Relaxed crystal structures

InAl4N5 (Cmc21), relaxed in r2SCAN+rVV10:
{"group": "Cmc2_1", "cell": {"a": 16.021, "b": 5.498, "c": 5.099}, "sites": [["In", "4a", 0, 0.3203, 0], ["Al", "8b", 0.2038, 0.3337, 0.0034], ["Al", "8b", 0.3937, 0.3363, 0.0066], ["N", "4a", 0, 0.2942, 0.4248], ["N", "8b", 0.2001, 0.3391, 0.38], ["N", "8b", 0.3869, 0.3455, 0.3754]]}

InAl4N5 (P21), relaxed in r2SCAN+rVV10:
{"group": "P2_1", "cell": {"a": 5.507, "b": 5.126, "c": 8.426, "beta": 109.18}, "sites": [["In", "2a", 0.7362, 0, 0.8008], ["Al", "2a", 0.3369, 0.0044, -0.0015], ["Al", "2a", 0.5339, 0.0035, 0.3986], ["Al", "2a", 0.925, 0.0037, 0.208], ["Al", "2a", 0.1333, 0.0005, 0.594], ["N", "2a", 0.7417, 0.4249, 0.803], ["N", "2a", 0.3359, 0.3705, 0.9778], ["N", "2a", 0.5571, 0.3703, 0.4218], ["N", "2a", 0.8964, 0.3722, 0.203], ["N", "2a", 0.1374, 0.3752, 0.5964]]}

In3AlN4 (I-42m), relaxed in r2SCAN+rVV10:
{"group": "I-42m", "cell": {"a": 4.833, "c": 9.59}, "sites": [["Al", "2a", 0, 0, 0], ["In", "2b", 0, 0, 0.5], ["In", "4d", 0, 0.5, 0.25], ["N", "8i", 0.2264, 0.2264, 0.1148]]}

InAl4N5 (I-4), relaxed in r2SCAN+rVV10:
{"group": "I-4", "cell": {"a": 7.072, "c": 4.495}, "sites": [["In", "2a", 0, 0, 0], ["Al", "8g", 0.195, 0.4019, 0.0017], ["N", "2d", 0, 0.5, 0.75], ["N", "8g", 0.1118, 0.2176, 0.279]]}
